Relaxed structures: Pm-3m NdCd(111) on P-3m1 TiS2(0001)

3 cells of NdCd(111) on 7 of TiS2(0001), with [11-2] along [5-4-10]; the film is strained by −3.6% and −3.6% in the plane and +4.1% along its normal. The learned potential PET-MAD placed the film on the substrate, for up to three pairs of terminations. DFT then relaxed up to 6 Å on each side of the interface, with the rest of the substrate held and the rest of the film rigid, and the same atoms of each slab alone.

The interface (18 Cd, 18 Nd, 56 S and 28 Ti atoms), relaxed in r2SCAN+rVV10:
120
Lattice="-1.7061 8.8651 0 -6.8243 -5.9101 0 0 0 48" pbc="T T F"
S -6.826 -1.976 6.512
S -3.414 -1.976 6.512
S -5.12 0.979 6.512
S -1.708 0.979 6.512
S -6.826 3.934 6.512
S -3.414 3.934 6.512
S -1.708 6.889 6.512
Ti -5.123 -2.968 7.923
Ti -6.829 -0.013 7.923
Ti -3.417 -0.013 7.923
Ti -5.123 2.942 7.923
Ti -1.711 2.942 7.923
Ti -3.417 5.897 7.923
Ti -1.711 8.852 7.923
S -6.826 -3.945 9.327
S -5.12 -0.99 9.327
S -1.708 -0.99 9.327
S -6.826 1.965 9.327
S -3.414 1.965 9.327
S -5.12 4.92 9.327
S -1.708 4.92 9.327
S -6.824 -1.97 12.237
S -3.412 -1.97 12.237
S -5.118 0.985 12.237
S -1.706 0.985 12.237
S -6.824 3.94 12.237
S -3.412 3.94 12.237
S -1.706 6.895 12.237
Ti -5.118 -2.955 13.644
Ti -6.824 0 13.644
Ti -3.412 0 13.644
Ti 0 0 13.644
Ti -5.118 2.955 13.644
Ti -1.706 2.955 13.644
Ti -3.412 5.91 13.644
S -6.824 -3.94 15.051
S -5.118 -0.985 15.051
S -1.706 -0.985 15.051
S -6.824 1.97 15.051
S -3.412 1.97 15.051
S -5.118 4.925 15.051
S -1.706 4.925 15.051
S -6.824 -1.97 17.961
S -3.412 -1.97 17.961
S -5.118 0.985 17.961
S -1.706 0.985 17.961
S -6.824 3.94 17.961
S -3.412 3.94 17.961
S -1.706 6.895 17.961
Ti -5.118 -2.955 19.368
Ti -6.824 0 19.368
Ti -3.412 0 19.368
Ti 0 0 19.368
Ti -5.118 2.955 19.368
Ti -1.706 2.955 19.368
Ti -3.412 5.91 19.368
S -6.824 -3.94 20.774
S -5.118 -0.985 20.774
S -1.706 -0.985 20.774
S -6.824 1.97 20.774
S -3.412 1.97 20.774
S -5.118 4.925 20.774
S -1.706 4.925 20.774
S -6.812 -1.934 23.748
S -5.128 0.977 23.747
S -1.77 1.013 23.662
S -6.797 4.004 23.661
S -3.418 3.961 23.662
S -1.696 6.856 23.658
S -3.448 -1.937 23.752
Ti -0.003 0.017 24.899
Ti -5.119 2.987 25.04
Ti -1.714 2.978 25.049
Ti -3.433 5.934 25.05
Ti -5.128 -2.902 25.178
Ti -6.827 0.006 25.164
Ti -3.444 0.027 25.162
S -6.844 -4.035 26.493
S -1.616 -0.911 26.492
S -6.924 2.058 26.487
S -3.348 2.04 26.574
S -5.131 4.863 26.575
S -1.788 4.998 26.577
S -5.125 -0.955 26.8
Nd -7.212 -2.276 28.473
Nd -2.931 -2.139 28.482
Nd -5.218 1.501 28.476
Cd -6.81 -5.894 29.048
Cd -3.407 3.946 30.31
Cd -5.127 -0.977 30.562
Nd -2.447 0.911 31.101
Nd -6.537 4.613 31.113
Nd -1.278 6.327 31.102
Cd -7.423 -2.582 32.037
Cd -2.586 -2.145 32.074
Cd -5.389 1.817 32.056
Nd -0.029 0.04 33.474
Nd -3.421 3.947 33.52
Nd -5.135 -0.974 33.644
Cd -4.569 -3.922 34.408
Cd -2.863 1.003 34.408
Cd -1.157 5.928 34.408
Nd -2.294 -1.952 35.557
Nd -5.706 1.988 35.557
Nd -0.588 2.973 35.557
Cd -5.139 -0.97 36.898
Cd -0.021 0.015 36.898
Cd -3.433 3.955 36.898
Nd -4.571 -3.93 37.949
Nd -2.865 0.995 37.949
Nd -1.159 5.92 37.949
Cd -2.297 -1.966 39.333
Cd -5.709 1.974 39.333
Cd -0.591 2.959 39.333
Nd -5.144 -0.987 40.405
Nd -0.025 -0.002 40.405
Nd -3.438 3.938 40.405
Cd -4.574 -3.941 41.264
Cd -2.868 0.984 41.264
Cd -1.162 5.909 41.264

The strained slab of Pm-3m NdCd(111) alone (18 Cd and 18 Nd atoms), relaxed in r2SCAN+rVV10:
36
Lattice="-1.7061 8.8651 0 -6.8243 -5.9101 0 0 0 25.6" pbc="T T F"
Nd -7.274 -2.961 6.774
Nd -2.357 -1.775 6.787
Nd -5.851 1.928 6.79
Cd -3.479 3.999 7.389
Cd -5.173 -0.93 8.046
Cd -0.061 0.052 8.047
Nd -6.113 4.907 8.939
Nd -2.893 1.208 8.957
Nd -1.288 5.826 8.953
Cd -7.268 -2.964 10.034
Cd -2.317 -1.788 10.036
Cd -5.815 1.913 10.043
Nd -3.445 3.986 11.156
Nd -5.136 -0.946 11.354
Nd -0.021 0.042 11.357
Cd -4.576 -3.898 12.239
Cd -2.87 1.027 12.239
Cd -1.164 5.952 12.239
Nd -2.302 -1.928 13.387
Nd -5.714 2.012 13.387
Nd -0.596 2.997 13.387
Cd -5.147 -0.945 14.729
Cd -0.029 0.04 14.729
Cd -3.441 3.98 14.729
Nd -4.579 -3.905 15.779
Nd -2.873 1.02 15.779
Nd -1.167 5.945 15.779
Cd -2.305 -1.941 17.163
Cd -5.717 1.999 17.163
Cd -0.599 2.984 17.163
Nd -5.151 -0.962 18.235
Nd -0.033 0.023 18.235
Nd -3.445 3.963 18.235
Cd -4.582 -3.916 19.094
Cd -2.876 1.009 19.094
Cd -1.17 5.934 19.094

The interface (18 Cd, 18 Nd, 56 S and 28 Ti atoms), relaxed in r2SCAN+rVV10:
120
Lattice="-1.7061 8.8651 0 -6.8243 -5.9101 0 0 0 48" pbc="T T F"
S -6.826 -1.976 6.648
S -3.414 -1.976 6.648
S -5.12 0.979 6.648
S -1.708 0.979 6.648
S -6.826 3.934 6.648
S -3.414 3.934 6.648
S -1.708 6.889 6.648
Ti -5.123 -2.968 8.059
Ti -6.829 -0.013 8.059
Ti -3.417 -0.013 8.059
Ti -5.123 2.942 8.059
Ti -1.711 2.942 8.059
Ti -3.417 5.897 8.059
Ti -1.711 8.852 8.059
S -6.826 -3.945 9.463
S -5.12 -0.99 9.463
S -1.708 -0.99 9.463
S -6.826 1.965 9.463
S -3.414 1.965 9.463
S -5.12 4.92 9.463
S -1.708 4.92 9.463
S -6.824 -1.97 12.373
S -3.412 -1.97 12.373
S -5.118 0.985 12.373
S -1.706 0.985 12.373
S -6.824 3.94 12.373
S -3.412 3.94 12.373
S -1.706 6.895 12.373
Ti -5.118 -2.955 13.78
Ti -6.824 0 13.78
Ti -3.412 0 13.78
Ti 0 0 13.78
Ti -5.118 2.955 13.78
Ti -1.706 2.955 13.78
Ti -3.412 5.91 13.78
S -6.824 -3.94 15.186
S -5.118 -0.985 15.186
S -1.706 -0.985 15.186
S -6.824 1.97 15.186
S -3.412 1.97 15.186
S -5.118 4.925 15.186
S -1.706 4.925 15.186
S -6.824 -1.97 18.097
S -3.412 -1.97 18.097
S -5.118 0.985 18.097
S -1.706 0.985 18.097
S -6.824 3.94 18.097
S -3.412 3.94 18.097
S -1.706 6.895 18.097
Ti -5.118 -2.955 19.504
Ti -6.824 0 19.504
Ti -3.412 0 19.504
Ti 0 0 19.504
Ti -5.118 2.955 19.504
Ti -1.706 2.955 19.504
Ti -3.412 5.91 19.504
S -6.824 -3.94 20.91
S -5.118 -0.985 20.91
S -1.706 -0.985 20.91
S -6.824 1.97 20.91
S -3.412 1.97 20.91
S -5.118 4.925 20.91
S -1.706 4.925 20.91
S -6.821 -1.952 23.813
S -3.41 -1.976 23.812
S -5.148 0.992 23.832
S -1.69 0.964 23.817
S -6.817 3.892 23.831
S -3.433 3.93 23.821
S -1.675 6.908 23.83
Ti -6.823 -5.888 25.228
Ti -5.137 -2.987 25.154
Ti -6.847 0.004 25.229
Ti -3.441 0.017 25.154
Ti -5.106 2.939 25.23
Ti -1.702 2.951 25.162
Ti -3.39 5.924 25.156
S -6.83 -3.911 26.668
S -5.116 -1.012 26.693
S -1.729 -0.978 26.695
S -3.384 1.96 26.674
S -5.104 4.943 26.687
S -1.726 4.904 26.673
S -6.825 1.973 26.952
Cd -5.101 -3.171 28.811
Cd -3.62 0.091 28.805
Cd -3.239 6.054 28.81
Nd -6.85 -0.383 28.856
Nd -0.335 0.227 28.859
Nd -4.755 3.15 28.853
Cd -1.725 2.97 30.575
Cd -3.431 -1.956 30.84
Cd -6.84 1.981 31.034
Nd -5.753 -3.841 31.788
Nd -3.9 0.99 31.789
Nd -2.34 5.834 31.776
Cd -6.284 -0.893 32.782
Cd -1.074 -0.029 32.773
Cd -4.621 3.904 32.788
Nd -3.436 -1.958 34.112
Nd -6.848 1.982 34.112
Nd -1.73 2.967 34.112
Cd -5.711 -3.928 35.26
Cd -4.005 0.997 35.26
Cd -2.299 5.922 35.26
Nd -6.275 -0.976 36.465
Nd -1.157 0.009 36.465
Nd -4.569 3.949 36.465
Cd -3.432 -1.961 37.79
Cd -6.845 1.979 37.79
Cd -1.726 2.964 37.79
Nd -5.697 -3.926 38.907
Nd -3.991 0.999 38.907
Nd -2.285 5.924 38.907
Cd -6.268 -0.975 39.995
Cd -1.149 0.01 39.995
Cd -4.562 3.95 39.995
Nd -3.418 -1.96 41.212
Nd -6.83 1.98 41.212
Nd -1.712 2.965 41.212

The strained slab of Pm-3m NdCd(111) alone (18 Cd and 18 Nd atoms), relaxed in r2SCAN+rVV10:
36
Lattice="-1.7061 8.8651 0 -6.8243 -5.9101 0 0 0 25.92" pbc="T T F"
Cd -4.789 -3.201 6.724
Cd -3.735 -0.158 6.725
Cd -3.452 6.312 6.692
Nd -6.868 -0.775 7.359
Nd -0.641 0.404 7.511
Nd -4.414 3.308 7.512
Cd -6.822 1.92 9.045
Cd -1.675 2.989 9.043
Cd -3.446 -1.96 9.051
Nd -2.372 5.942 9.825
Nd -5.622 -3.914 9.873
Nd -3.945 0.922 9.873
Cd -6.318 -0.964 10.915
Cd -1.097 0.024 11.003
Cd -4.533 3.894 11.001
Nd -3.42 -1.967 12.255
Nd -6.832 1.973 12.255
Nd -1.714 2.958 12.255
Cd -5.695 -3.937 13.404
Cd -3.989 0.988 13.404
Cd -2.283 5.913 13.404
Nd -6.259 -0.985 14.609
Nd -1.141 0 14.609
Nd -4.553 3.94 14.609
Cd -3.417 -1.97 15.934
Cd -6.829 1.97 15.934
Cd -1.71 2.955 15.934
Nd -5.681 -3.935 17.051
Nd -3.975 0.99 17.051
Nd -2.269 5.915 17.051
Cd -6.252 -0.984 18.138
Cd -1.134 0.001 18.138
Cd -4.546 3.941 18.138
Nd -3.402 -1.969 19.356
Nd -6.814 1.971 19.356
Nd -1.696 2.956 19.356
